Relaxed surfaces of Bi4GeSe7 (P-3m1)

Miller indices refer to the conventional cell with roughly a = 4.2 Å, c = 23.9 Å. A slab's termination, or an adsorbate's site, needn't be the most stable one. Unless it was free, the lattice is the bulk crystal's, which may come from another functional.

A (0001) slab (4 Bi, 1 Ge and 7 Se atoms), relaxed in r2SCAN+rVV10 with the first 6 atoms held:
12
Lattice="4.142 0 0 -2.071 3.5871 0 0 0 34.4198" pbc="T T F"
Ge 0 0 12.356
Se 2.071 1.196 13.918
Bi 0 2.391 15.892
Se 0 0 17.483
Se 2.071 1.196 20.103
Bi 0 2.391 21.696
Se 0 0 7.315
Bi 2.071 1.196 8.86
Se 0 2.391 10.823
Se 0 0 23.621
Bi 2.071 1.196 25.562
Se 0 2.391 27.11

A (0001) slab (8 Bi, 2 Ge and 14 Se atoms), relaxed in r2SCAN+rVV10 with the first 13 atoms held:
24
Lattice="4.142 0 0 -2.071 3.5871 0 0 0 57.0004" pbc="T T F"
Se 0 0 17.483
Se 2.071 1.196 20.103
Bi 0 2.391 21.696
Se 0 0 23.647
Bi 2.071 1.196 25.597
Se 0 2.391 27.19
Se 0 0 29.811
Bi 2.071 1.196 31.401
Se 0 2.391 33.376
Ge 0 0 34.937
Se 2.071 1.196 36.498
Bi 0 2.391 38.473
Se 0 0 40.063
Se 0 0 7.377
Bi 2.071 1.196 8.923
Se 0 2.391 10.886
Ge 0 0 12.422
Se 2.071 1.196 13.973
Bi 0 2.391 15.924
Se 2.071 1.196 42.849
Bi 0 2.391 44.41
Se 0 0 46.339
Bi 2.071 1.196 48.277
Se 0 2.391 49.827
